Relaxed structures: I4/mcm Mo5Si3(110) on Ibam Ba2ZnBi2(010)

3 cells of Mo5Si3(110) on 2 of Ba2ZnBi2(010), with [1-1-3] along [101]; the film is strained by +4.1% and −0.5% in the plane and −1.3% along its normal. The learned potential PET-MAD placed the film on the substrate, for up to three pairs of terminations. DFT then relaxed up to 6 Å on each side of the interface, with the rest of the substrate held and the rest of the film rigid, and the same atoms of each slab alone.

The interface (32 Ba, 32 Bi, 60 Mo, 36 Si and 16 Zn atoms), relaxed in r2SCAN+rVV10:
176
Lattice="7.094 7.3039 0 -7.094 7.3039 0 0 0 53.76" pbc="T T F"
Ba 0.004 1.566 6.76
Ba -3.549 5.75 6.758
Ba 3.545 5.75 6.758
Ba 0.004 8.87 6.76
Bi -0.001 5.175 7.014
Bi -3.544 9.451 7.013
Bi 3.55 9.451 7.013
Bi -0.001 12.478 7.014
Zn -1.774 3.657 8.668
Zn 1.774 3.661 8.671
Zn -1.774 10.961 8.668
Zn 1.774 10.964 8.671
Bi 0.003 2.123 10.266
Bi -3.546 5.183 10.267
Bi 3.547 5.183 10.267
Bi 0.003 9.427 10.266
Ba 0 5.791 10.621
Ba -3.547 8.817 10.621
Ba 3.547 8.817 10.621
Ba 0 13.095 10.621
Ba 0 2.139 13.919
Ba -3.547 5.165 13.919
Ba 3.547 5.165 13.919
Ba 0 9.443 13.919
Bi 0 5.776 14.244
Bi -3.547 8.831 14.244
Bi 3.547 8.831 14.244
Bi 0 13.08 14.244
Zn -5.321 7.304 15.867
Zn -1.774 7.304 15.867
Zn 1.774 7.304 15.867
Zn 5.321 7.304 15.867
Bi 0 1.528 17.49
Bi -3.547 5.776 17.49
Bi 3.547 5.776 17.49
Bi 0 8.831 17.49
Ba 0 5.165 17.815
Ba -3.547 9.443 17.815
Ba 3.547 9.443 17.815
Ba 0 12.469 17.815
Ba 0 1.513 21.113
Ba -3.547 5.791 21.113
Ba 3.547 5.791 21.113
Ba 0 8.817 21.113
Bi 0 5.179 21.437
Bi -3.547 9.428 21.437
Bi 3.547 9.428 21.437
Bi 0 12.483 21.437
Zn -1.774 3.652 23.061
Zn 1.774 3.652 23.061
Zn -1.774 10.956 23.061
Zn 1.774 10.956 23.061
Bi 0 2.124 24.684
Bi -3.547 5.179 24.684
Bi 3.547 5.179 24.684
Bi 0 9.428 24.684
Ba 0 5.791 25.008
Ba -3.547 8.817 25.008
Ba 3.547 8.817 25.008
Ba 0 13.095 25.008
Ba -0.001 2.054 28.237
Ba -3.519 5.204 28.234
Ba 3.524 5.202 28.233
Ba 0.005 9.313 28.31
Bi 0.005 12.981 28.443
Bi 0.002 5.758 28.505
Bi -3.57 8.901 28.787
Bi 3.573 8.912 28.767
Zn -5.288 7.152 30.245
Zn 5.266 7.15 30.25
Zn -1.928 7.218 30.494
Zn 1.953 7.221 30.485
Ba 0.016 4.904 31.788
Ba -0.017 12.121 31.812
Bi 0.005 0.986 32.147
Bi 0.011 8.716 32.129
Ba 3.759 9.451 32.447
Ba -3.746 9.449 32.455
Bi -3.499 5.802 33.075
Bi 3.519 5.799 33.085
Si 0.01 2.384 34.683
Si 0.008 7.024 34.656
Mo -5.792 7.1 34.695
Mo 5.814 7.1 34.696
Mo -1.321 4.69 34.842
Mo 1.335 4.691 34.844
Mo -1.232 9.557 34.796
Mo 1.251 9.556 34.795
Si 0.012 11.978 34.803
Mo -2.442 7.129 35.618
Mo 2.459 7.128 35.619
Mo -2.438 11.925 35.637
Mo 2.46 11.926 35.637
Mo -4.632 9.554 35.741
Mo 4.651 9.555 35.74
Mo 0.009 1.039 37.015
Si -2.392 4.692 37.02
Si 2.413 4.692 37.02
Si -4.706 7.084 36.957
Si 4.724 7.084 36.957
Mo 0.01 8.299 37.021
Si -2.368 9.531 36.999
Si 2.387 9.531 36.998
Mo 0.01 3.44 37.099
Mo 0.009 5.9 37.062
Mo 0.009 10.771 37.085
Mo 0.01 13.195 37.052
Mo -2.502 7.11 38.282
Mo 2.521 7.108 38.283
Mo -4.605 9.533 38.282
Mo 4.624 9.534 38.281
Mo -2.484 11.969 38.298
Mo 2.503 11.968 38.297
Si 0.01 2.194 39.306
Si 0.01 7.114 39.296
Si 0.01 11.99 39.303
Mo -1.426 4.678 39.37
Mo 1.444 4.678 39.37
Mo -5.643 7.1 39.35
Mo 5.661 7.1 39.35
Mo -1.428 9.527 39.362
Mo 1.448 9.528 39.362
Si -3.538 5.889 40.352
Si 3.555 5.888 40.356
Si -3.539 8.322 40.356
Si 3.557 8.324 40.352
Si -3.538 10.758 40.352
Si 3.555 10.757 40.356
Mo -1.414 2.233 41.341
Mo 1.431 2.236 41.345
Mo -1.414 7.102 41.341
Mo 1.431 7.105 41.345
Mo -1.414 11.971 41.341
Mo 1.431 11.974 41.345
Si 0.011 4.668 41.447
Si 0.011 9.537 41.447
Si 0.011 14.407 41.447
Mo -2.485 4.669 42.379
Mo 2.503 4.668 42.381
Mo -4.59 7.103 42.381
Mo 4.609 7.104 42.379
Mo -2.485 9.538 42.379
Mo 2.503 9.537 42.381
Mo 0.007 1.014 43.694
Mo 0.008 3.453 43.695
Mo 0.007 5.884 43.694
Si -2.375 7.1 43.71
Si 2.393 7.105 43.712
Mo 0.008 8.322 43.695
Si -4.701 9.539 43.712
Si 4.719 9.535 43.71
Mo 0.007 10.753 43.694
Si -2.375 11.969 43.71
Si 2.393 11.974 43.712
Mo 0.008 13.191 43.695
Mo -2.431 4.669 45.066
Mo 2.45 4.67 45.069
Mo -4.644 7.105 45.069
Mo 4.663 7.103 45.066
Mo -2.431 9.538 45.066
Mo 2.45 9.54 45.069
Mo -1.37 2.235 46.036
Mo 1.394 2.23 46.04
Si 0.011 4.669 46.046
Mo -1.37 7.104 46.036
Mo 1.394 7.099 46.04
Si 0.011 9.538 46.046
Mo -1.37 11.973 46.036
Mo 1.394 11.968 46.04
Si 0.011 14.407 46.046
Si -3.539 5.888 47.028
Si 3.564 5.888 47.034
Si -3.53 8.322 47.034
Si 3.555 8.322 47.028
Si -3.539 10.757 47.028
Si 3.564 10.757 47.034

The strained slab of I4/mcm Mo5Si3(110) alone (60 Mo and 36 Si atoms), relaxed in r2SCAN+rVV10:
96
Lattice="7.094 7.3039 0 -7.094 7.3039 0 0 0 25.6" pbc="T T F"
Si 0.01 2.221 6.547
Si 0.01 7.09 6.547
Si 0.01 11.96 6.547
Mo -1.208 4.656 6.781
Mo 1.225 4.656 6.78
Mo -5.869 7.091 6.78
Mo 5.887 7.091 6.781
Mo -1.207 9.525 6.781
Mo 1.225 9.525 6.78
Mo -2.406 7.091 7.722
Mo 2.424 7.091 7.722
Mo -4.67 9.526 7.722
Mo 4.689 9.526 7.722
Mo -2.405 11.96 7.722
Mo 2.424 11.96 7.722
Si -2.389 4.657 8.934
Si 2.408 4.657 8.933
Si -4.686 7.091 8.933
Si 4.705 7.092 8.933
Si -2.389 9.526 8.933
Si 2.408 9.526 8.933
Mo 0.009 1.017 9.003
Mo 0.01 3.427 9.003
Mo 0.009 5.886 9.003
Mo 0.01 8.296 9.003
Mo 0.009 10.755 9.003
Mo 0.01 13.166 9.003
Mo -2.491 7.092 10.269
Mo 2.51 7.091 10.269
Mo -4.585 9.525 10.269
Mo 4.603 9.527 10.269
Mo -2.491 11.961 10.269
Mo 2.509 11.96 10.269
Si 0.009 2.221 11.263
Mo -1.439 4.656 11.309
Mo 1.457 4.656 11.309
Mo -5.637 7.091 11.309
Si 0.009 7.091 11.263
Mo 5.655 7.09 11.309
Mo -1.439 9.525 11.309
Mo 1.457 9.526 11.309
Si 0.009 11.96 11.263
Si -3.538 5.875 12.322
Si 3.555 5.874 12.327
Si -3.539 8.309 12.327
Si 3.556 8.31 12.322
Si -3.538 10.745 12.322
Si 3.555 10.743 12.327
Mo -1.414 2.219 13.312
Mo 1.431 2.222 13.315
Mo -1.414 7.088 13.312
Mo 1.431 7.091 13.315
Mo -1.414 11.958 13.312
Mo 1.431 11.961 13.315
Si 0.011 4.655 13.417
Si 0.011 9.524 13.417
Si 0.011 14.393 13.417
Mo -2.486 4.655 14.35
Mo 2.503 4.655 14.351
Mo -4.591 7.089 14.351
Mo 4.608 7.09 14.35
Mo -2.486 9.525 14.35
Mo 2.503 9.524 14.351
Mo 0.007 1.001 15.665
Mo 0.008 3.439 15.665
Mo 0.007 5.87 15.665
Si -2.375 7.086 15.681
Si 2.392 7.091 15.683
Mo 0.008 8.308 15.665
Si -4.702 9.526 15.683
Si 4.719 9.521 15.681
Mo 0.007 10.739 15.665
Si -2.375 11.956 15.681
Si 2.392 11.96 15.683
Mo 0.008 13.177 15.665
Mo -2.431 4.655 17.036
Mo 2.45 4.657 17.039
Mo -4.644 7.091 17.039
Mo 4.663 7.09 17.036
Mo -2.431 9.524 17.036
Mo 2.45 9.526 17.039
Mo -1.37 2.221 18.006
Mo 1.394 2.216 18.011
Si 0.011 4.655 18.017
Mo -1.37 7.09 18.006
Mo 1.394 7.086 18.011
Si 0.01 9.525 18.017
Mo -1.37 11.959 18.006
Mo 1.394 11.955 18.011
Si 0.01 14.394 18.017
Si -3.539 5.874 18.999
Si 3.564 5.874 19.005
Si -3.53 8.309 19.005
Si 3.555 8.309 18.999
Si -3.539 10.743 18.999
Si 3.564 10.743 19.005

The interface (32 Ba, 32 Bi, 60 Mo, 36 Si and 16 Zn atoms), relaxed in r2SCAN+rVV10:
176
Lattice="7.094 7.3039 0 -7.094 7.3039 0 0 0 53.76" pbc="T T F"
Ba -3.549 5.75 6.65
Ba 3.545 5.75 6.65
Ba 0.004 1.566 6.653
Ba 0.004 8.87 6.653
Bi -0.001 5.175 6.906
Bi -3.544 9.451 6.905
Bi 3.55 9.451 6.905
Bi -0.001 12.478 6.906
Zn -1.774 3.657 8.56
Zn 1.774 3.661 8.563
Zn -1.774 10.961 8.56
Zn 1.774 10.964 8.563
Bi 0.003 2.123 10.158
Bi -3.546 5.183 10.159
Bi 3.547 5.183 10.159
Bi 0.003 9.427 10.158
Ba 0 5.791 10.513
Ba -3.547 8.817 10.513
Ba 3.547 8.817 10.513
Ba 0 13.095 10.513
Ba 0 2.139 13.811
Ba -3.547 5.165 13.811
Ba 3.547 5.165 13.811
Ba 0 9.443 13.811
Bi 0 5.776 14.136
Bi -3.547 8.831 14.136
Bi 3.547 8.831 14.136
Bi 0 13.08 14.136
Zn -5.321 7.304 15.759
Zn -1.774 7.304 15.759
Zn 1.774 7.304 15.759
Zn 5.321 7.304 15.759
Bi 0 1.528 17.382
Bi -3.547 5.776 17.382
Bi 3.547 5.776 17.382
Bi 0 8.831 17.382
Ba 0 5.165 17.707
Ba -3.547 9.443 17.707
Ba 3.547 9.443 17.707
Ba 0 12.469 17.707
Ba 0 1.513 21.005
Ba -3.547 5.791 21.005
Ba 3.547 5.791 21.005
Ba 0 8.817 21.005
Bi 0 5.179 21.33
Bi -3.547 9.428 21.33
Bi 3.547 9.428 21.33
Bi 0 12.483 21.33
Zn -1.774 3.652 22.953
Zn 1.774 3.652 22.953
Zn -1.774 10.956 22.953
Zn 1.774 10.956 22.953
Bi 0 2.124 24.576
Bi -3.547 5.179 24.576
Bi 3.547 5.179 24.576
Bi 0 9.428 24.576
Ba 0 5.791 24.9
Ba -3.547 8.817 24.9
Ba 3.547 8.817 24.9
Ba 0 13.095 24.9
Ba -3.513 5.183 28.147
Ba -0.035 2.124 28.15
Ba 3.522 5.192 28.253
Ba 0.025 9.419 28.25
Bi 0.019 5.747 28.456
Bi 3.526 8.863 28.453
Bi -3.527 8.837 28.563
Bi -0.021 13.081 28.558
Zn -5.319 7.307 30.115
Zn -1.633 7.278 30.177
Zn 1.775 7.303 30.225
Zn 5.176 7.335 30.184
Bi -0.092 1.614 31.751
Bi -3.458 5.695 31.751
Ba 0.156 5.024 31.975
Bi 3.554 5.903 32.022
Bi -0.008 8.712 32.008
Ba 3.381 9.595 31.966
Ba 0.04 12.636 32.047
Ba -3.578 9.264 32.067
Si -1.903 6.242 34.094
Si 5.429 8.412 34.096
Si -1.789 10.986 34.108
Mo 3.245 7.266 34.841
Mo 0.279 7.388 34.838
Mo 0.408 2.431 34.918
Mo -3.98 4.92 34.912
Si 1.758 4.933 34.907
Si -5.336 7.326 34.898
Si 1.762 9.726 34.903
Mo -3.979 9.84 35.117
Mo 0.402 12.123 35.117
Mo -0.727 4.828 35.849
Mo 4.247 9.829 35.846
Mo 4.267 4.994 35.947
Mo 6.425 7.193 35.943
Mo -2.907 7.462 35.938
Mo -0.749 9.663 35.944
Si -0.605 2.477 37.214
Si -2.971 4.876 37.211
Mo 1.744 6.104 37.236
Si -0.595 7.285 37.215
Si 4.114 7.374 37.216
Mo 1.775 8.554 37.234
Mo 1.778 3.699 37.253
Mo -5.296 6.121 37.259
Mo -5.373 8.536 37.259
Si -2.946 9.797 37.315
Mo 1.742 10.958 37.251
Si -0.628 12.162 37.316
Mo -0.755 4.894 38.519
Mo 4.274 9.764 38.519
Mo 4.227 4.919 38.572
Mo -2.835 7.334 38.554
Mo 6.355 7.323 38.555
Mo -0.708 9.737 38.57
Si 1.739 4.91 39.51
Si -5.333 7.328 39.515
Si 1.781 9.746 39.509
Mo 0.336 2.461 39.606
Mo -3.909 4.891 39.604
Mo 0.336 7.33 39.606
Mo 3.185 7.326 39.604
Mo -3.909 9.761 39.604
Mo 0.336 12.2 39.606
Si -1.788 3.679 40.59
Si -1.789 6.112 40.595
Si 5.306 6.113 40.59
Si -1.788 8.548 40.59
Si 5.305 8.547 40.595
Si -1.789 10.981 40.595
Mo 0.336 4.892 41.58
Mo 3.181 4.895 41.584
Mo -6.758 7.326 41.58
Mo -3.913 7.329 41.584
Mo 0.336 9.761 41.58
Mo 3.181 9.764 41.584
Si 1.761 2.458 41.686
Si 1.761 7.327 41.686
Si 1.761 12.196 41.686
Mo -0.737 2.46 42.628
Mo -2.838 4.892 42.63
Mo -0.737 7.33 42.628
Mo 4.256 7.326 42.63
Mo -2.838 9.761 42.63
Mo -0.737 12.199 42.628
Mo 1.746 3.669 43.931
Si -0.628 4.864 43.941
Si 4.144 4.919 43.939
Mo -5.348 6.104 43.931
Mo 1.767 6.116 43.934
Si 6.465 7.299 43.941
Si -2.95 7.354 43.939
Mo 1.746 8.538 43.931
Mo -5.327 8.55 43.934
Si -0.628 9.733 43.941
Si 4.144 9.788 43.939
Mo 1.767 10.985 43.934
Mo -0.691 2.358 45.297
Mo -2.885 5 45.3
Mo -0.691 7.227 45.297
Mo 4.209 7.434 45.3
Mo -2.885 9.869 45.3
Mo -0.691 12.096 45.297
Mo 0.375 4.856 46.21
Mo 3.158 4.925 46.215
Mo -6.719 7.291 46.21
Mo -3.936 7.359 46.215
Mo 0.375 9.725 46.21
Mo 3.158 9.794 46.215
Si 1.761 2.46 46.27
Si 1.761 7.329 46.27
Si 1.761 12.198 46.27
Si -1.784 3.678 47.112
Si 5.31 6.113 47.112
Si -1.784 8.547 47.112

The strained slab of I4/mcm Mo5Si3(110) alone (60 Mo and 36 Si atoms), relaxed in r2SCAN+rVV10:
96
Lattice="7.094 7.3039 0 -7.094 7.3039 0 0 0 26.88" pbc="T T F"
Si -1.785 6.115 6.917
Si 5.309 8.55 6.917
Si -1.785 10.985 6.917
Si 1.761 4.897 7.7
Si -5.333 7.332 7.7
Si 1.761 9.766 7.7
Mo 0.336 2.412 7.857
Mo -3.906 4.947 7.857
Mo 0.336 7.281 7.857
Mo 3.188 7.382 7.856
Mo -3.906 9.817 7.857
Mo 0.336 12.15 7.857
Mo -0.729 4.77 8.748
Mo 4.251 5.024 8.748
Mo 6.365 7.204 8.748
Mo -2.843 7.459 8.748
Mo -0.729 9.639 8.748
Mo 4.251 9.894 8.748
Si -0.607 2.44 10.109
Mo 1.793 3.698 10.082
Si -2.966 4.92 10.108
Mo -5.301 6.133 10.082
Mo 1.728 6.096 10.082
Si -0.606 7.309 10.108
Si 4.127 7.354 10.108
Mo -5.366 8.53 10.082
Mo 1.793 8.568 10.082
Si -2.966 9.789 10.108
Mo 1.728 10.965 10.082
Si -0.606 12.178 10.109
Mo -0.73 4.885 11.385
Mo 4.251 4.91 11.385
Mo -2.843 7.345 11.385
Mo 6.364 7.319 11.385
Mo -0.73 9.754 11.385
Mo 4.251 9.779 11.385
Mo 0.337 2.465 12.449
Mo -3.908 4.895 12.448
Si 1.761 4.897 12.354
Si -5.333 7.332 12.354
Mo 0.336 7.334 12.449
Mo 3.186 7.33 12.448
Mo -3.908 9.764 12.448
Si 1.761 9.766 12.354
Mo 0.336 12.203 12.449
Si -1.787 3.682 13.434
Si -1.788 6.116 13.439
Si 5.307 6.117 13.434
Si -1.787 8.552 13.434
Si 5.306 8.55 13.439
Si -1.788 10.985 13.439
Mo 0.337 4.895 14.424
Mo 3.182 4.898 14.427
Mo -6.757 7.33 14.424
Mo -3.912 7.333 14.427
Mo 0.337 9.764 14.424
Mo 3.182 9.768 14.427
Si 1.762 2.461 14.53
Si 1.761 7.331 14.53
Si 1.761 12.2 14.53
Mo -0.736 2.464 15.471
Mo -2.837 4.895 15.473
Mo -0.736 7.333 15.471
Mo 4.257 7.33 15.473
Mo -2.837 9.765 15.473
Mo -0.736 12.202 15.471
Mo 1.747 3.673 16.775
Si -0.628 4.868 16.785
Si 4.145 4.922 16.783
Mo -5.347 6.107 16.775
Mo 1.768 6.119 16.777
Si 6.466 7.302 16.785
Si -2.949 7.357 16.783
Mo 1.747 8.542 16.775
Mo -5.326 8.554 16.777
Si -0.628 9.737 16.785
Si 4.145 9.792 16.783
Mo 1.768 10.989 16.777
Mo -0.69 2.361 18.141
Mo -2.884 5.003 18.144
Mo -0.69 7.231 18.141
Mo 4.21 7.438 18.144
Mo -2.884 9.873 18.144
Mo -0.69 12.1 18.141
Si 1.762 2.463 19.113
Mo 0.375 4.86 19.054
Mo 3.159 4.928 19.059
Mo -6.719 7.294 19.054
Si 1.762 7.333 19.113
Mo -3.935 7.363 19.059
Mo 0.376 9.729 19.054
Mo 3.159 9.797 19.059
Si 1.762 12.202 19.113
Si -1.784 3.682 19.955
Si 5.311 6.116 19.955
Si -1.783 8.551 19.955

The interface (32 Ba, 32 Bi, 60 Mo, 36 Si and 16 Zn atoms), relaxed in r2SCAN+rVV10:
176
Lattice="7.094 7.3039 0 -7.094 7.3039 0 0 0 53.76" pbc="T T F"
Ba 0.004 1.566 6.853
Ba -3.549 5.75 6.851
Ba 3.545 5.75 6.851
Ba 0.004 8.87 6.853
Bi -0.001 5.175 7.107
Bi -3.544 9.451 7.106
Bi 3.55 9.451 7.106
Bi -0.001 12.478 7.107
Zn -1.774 3.657 8.761
Zn 1.774 3.661 8.763
Zn -1.774 10.961 8.761
Zn 1.774 10.964 8.763
Bi 0.003 2.123 10.359
Bi -3.546 5.183 10.359
Bi 3.547 5.183 10.359
Bi 0.003 9.427 10.359
Ba 0 5.791 10.714
Ba -3.547 8.817 10.714
Ba 3.547 8.817 10.714
Ba 0 13.095 10.714
Ba 0 2.139 14.012
Ba -3.547 5.165 14.012
Ba 3.547 5.165 14.012
Ba 0 9.443 14.012
Bi 0 5.776 14.337
Bi -3.547 8.831 14.337
Bi 3.547 8.831 14.337
Bi 0 13.08 14.337
Zn -5.321 7.304 15.96
Zn -1.774 7.304 15.96
Zn 1.774 7.304 15.96
Zn 5.321 7.304 15.96
Bi 0 1.528 17.583
Bi -3.547 5.776 17.583
Bi 3.547 5.776 17.583
Bi 0 8.831 17.583
Ba 0 5.165 17.908
Ba -3.547 9.443 17.908
Ba 3.547 9.443 17.908
Ba 0 12.469 17.908
Ba 0 1.513 21.206
Ba -3.547 5.791 21.206
Ba 3.547 5.791 21.206
Ba 0 8.817 21.206
Bi 0 5.179 21.53
Bi -3.547 9.428 21.53
Bi 3.547 9.428 21.53
Bi 0 12.483 21.53
Zn -1.774 3.652 23.153
Zn 1.774 3.652 23.153
Zn -1.774 10.956 23.153
Zn 1.774 10.956 23.153
Bi 0 2.124 24.776
Bi -3.547 5.179 24.776
Bi 3.547 5.179 24.776
Bi 0 9.428 24.776
Ba 0 5.791 25.101
Ba -3.547 8.817 25.101
Ba 3.547 8.817 25.101
Ba 0 13.095 25.101
Ba -0.079 2.103 28.372
Ba -3.595 5.182 28.352
Ba 3.511 5.192 28.41
Ba -0.101 9.425 28.414
Bi -0.058 5.751 28.698
Bi 3.486 8.829 28.681
Bi -3.66 8.862 28.701
Bi -0.042 13.048 28.74
Zn -5.407 7.301 30.351
Zn -1.916 7.33 30.364
Zn 1.666 7.321 30.367
Zn 5.293 7.292 30.413
Bi -3.557 5.852 32.044
Bi 3.556 5.816 32.086
Bi -0.222 8.798 32.055
Ba 3.244 9.567 32.1
Bi -0.174 1.39 32.203
Ba 0.042 5.085 32.163
Ba -3.881 9.55 32.302
Ba 0.099 12.376 32.365
Si -1.986 3.727 34.538
Si 4.984 6.169 34.537
Si -1.978 11.015 34.546
Si -2.024 6.166 34.557
Si -1.863 8.587 34.562
Si 5.117 8.609 34.583
Mo -6.893 7.398 35.414
Si 1.534 2.528 35.451
Mo 2.832 4.936 35.511
Mo -4.174 7.388 35.484
Si 1.555 7.369 35.455
Mo 0.294 9.817 35.526
Si 1.586 12.254 35.466
Mo 0.136 4.956 35.56
Mo 2.959 9.813 35.555
Mo -0.884 2.517 36.516
Mo -3.095 4.942 36.512
Mo -0.861 7.397 36.533
Mo 3.982 7.364 36.529
Mo -3.109 9.813 36.491
Mo -0.87 12.256 36.479
Mo 1.564 3.71 37.834
Si 3.925 4.935 37.812
Mo -5.536 6.152 37.819
Mo 1.555 6.17 37.841
Si -3.178 7.378 37.816
Si 6.303 7.378 37.798
Mo -5.538 8.608 37.812
Mo 1.561 8.587 37.835
Si -0.817 9.827 37.817
Si 3.926 9.826 37.848
Mo 1.545 11.05 37.836
Si -0.816 4.937 37.853
Mo 4.078 7.374 39.148
Mo -3.028 9.808 39.148
Mo -0.957 12.26 39.138
Mo -0.96 2.505 39.158
Mo -3.025 4.951 39.158
Mo -0.959 7.387 39.155
Si 1.555 2.512 40.094
Si 1.555 7.381 40.094
Si 1.555 12.251 40.094
Mo 0.131 4.948 40.198
Mo 2.98 4.943 40.197
Mo -6.963 7.382 40.198
Mo -4.114 7.378 40.197
Mo 0.131 9.817 40.198
Mo 2.98 9.812 40.197
Si -1.994 3.729 41.188
Si -1.992 6.165 41.183
Si 5.1 6.164 41.188
Si -1.994 8.598 41.188
Si 5.101 8.6 41.183
Si -1.992 11.034 41.183
Mo 0.124 2.512 42.178
Mo -4.107 4.946 42.179
Si 1.556 4.947 42.239
Si -5.538 7.381 42.239
Mo 0.124 7.382 42.178
Mo 2.987 7.38 42.179
Mo -4.107 9.815 42.179
Si 1.556 9.816 42.239
Mo 0.124 12.251 42.178
Mo -0.926 4.947 43.225
Mo 4.038 4.944 43.228
Mo -3.056 7.379 43.228
Mo 6.168 7.381 43.225
Mo -0.926 9.816 43.225
Mo 4.038 9.813 43.228
Mo 1.554 3.735 44.508
Si -3.131 4.947 44.549
Mo -5.54 6.169 44.508
Mo 1.555 6.159 44.508
Si 3.963 7.381 44.549
Mo -5.539 8.593 44.508
Mo 1.554 8.604 44.508
Si -3.131 9.816 44.549
Mo 1.555 11.028 44.508
Si -0.854 2.51 44.552
Si -0.854 7.379 44.552
Si -0.854 12.248 44.552
Mo -0.82 4.946 45.812
Mo 3.933 4.944 45.813
Mo -3.161 7.379 45.813
Mo 6.274 7.38 45.812
Mo -0.82 9.815 45.812
Mo 3.933 9.813 45.813
Mo 0.342 2.508 46.702
Mo -4.32 4.944 46.702
Mo 0.342 7.377 46.702
Mo 2.774 7.378 46.702
Mo -4.32 9.813 46.702
Mo 0.342 12.246 46.702
Si 1.558 4.942 46.916
Si -5.536 7.377 46.916
Si 1.558 9.811 46.916

The strained slab of I4/mcm Mo5Si3(110) alone (60 Mo and 36 Si atoms), relaxed in r2SCAN+rVV10:
96
Lattice="7.094 7.3039 0 -7.094 7.3039 0 0 0 25.6" pbc="T T F"
Si -2.01 3.738 6.637
Si -2.01 6.173 6.637
Si 5.084 6.172 6.637
Si -2.01 8.607 6.637
Si 5.084 8.607 6.637
Si -2.01 11.042 6.637
Si 1.536 2.521 7.531
Si 1.537 7.39 7.531
Si 1.537 12.259 7.531
Mo 0.172 4.955 7.615
Mo 2.902 4.955 7.615
Mo -6.922 7.389 7.616
Mo -4.192 7.39 7.615
Mo 0.173 9.824 7.616
Mo 2.902 9.825 7.615
Mo -0.897 2.521 8.589
Mo -3.124 4.955 8.59
Mo -0.897 7.39 8.589
Mo 3.97 7.389 8.589
Mo -3.124 9.824 8.59
Mo -0.897 12.259 8.589
Mo 1.537 3.719 9.918
Si -0.828 4.955 9.917
Si 3.901 4.955 9.916
Mo -5.557 6.153 9.918
Mo 1.536 6.192 9.918
Si -3.193 7.39 9.916
Si 6.266 7.39 9.917
Mo -5.558 8.626 9.918
Mo 1.536 8.588 9.918
Si -0.828 9.825 9.917
Si 3.901 9.824 9.916
Mo 1.536 11.061 9.918
Mo -0.981 2.522 11.233
Mo -3.04 4.954 11.233
Mo -0.981 7.391 11.233
Mo 4.054 7.389 11.233
Mo -3.04 9.823 11.233
Mo -0.981 12.26 11.233
Si 1.536 2.521 12.183
Si 1.536 7.39 12.183
Si 1.536 12.26 12.183
Mo 0.112 4.957 12.288
Mo 2.961 4.952 12.286
Mo -6.982 7.391 12.288
Mo -4.133 7.387 12.286
Mo 0.112 9.826 12.288
Mo 2.961 9.821 12.286
Si -2.013 3.738 13.277
Si -2.011 6.174 13.273
Si 5.081 6.173 13.277
Si -2.013 8.608 13.277
Si 5.083 8.609 13.273
Si -2.011 11.044 13.273
Mo 0.105 2.522 14.268
Mo -4.126 4.955 14.269
Si 1.537 4.956 14.329
Si -5.557 7.39 14.329
Mo 0.105 7.391 14.268
Mo 2.968 7.39 14.269
Mo -4.126 9.824 14.269
Si 1.537 9.825 14.329
Mo 0.105 12.26 14.268
Mo -0.945 4.956 15.314
Mo 4.019 4.953 15.317
Mo -3.075 7.388 15.317
Mo 6.149 7.39 15.314
Mo -0.945 9.825 15.314
Mo 4.019 9.823 15.317
Si -0.873 2.519 16.641
Mo 1.535 3.744 16.598
Si -3.15 4.956 16.639
Mo -5.559 6.179 16.598
Mo 1.536 6.168 16.598
Si -0.873 7.388 16.641
Si 3.944 7.391 16.639
Mo -5.558 8.602 16.598
Mo 1.535 8.613 16.598
Si -3.15 9.825 16.639
Mo 1.536 11.037 16.598
Si -0.873 12.257 16.641
Mo -0.839 4.955 17.902
Mo 3.914 4.954 17.902
Mo -3.18 7.388 17.902
Mo 6.255 7.39 17.902
Mo -0.839 9.824 17.902
Mo 3.914 9.823 17.902
Mo 0.323 2.517 18.791
Mo -4.339 4.953 18.791
Mo 0.323 7.386 18.791
Mo 2.755 7.387 18.791
Mo -4.339 9.822 18.791
Mo 0.323 12.256 18.791
Si 1.54 4.951 19.006
Si -5.555 7.386 19.006
Si 1.54 9.82 19.006
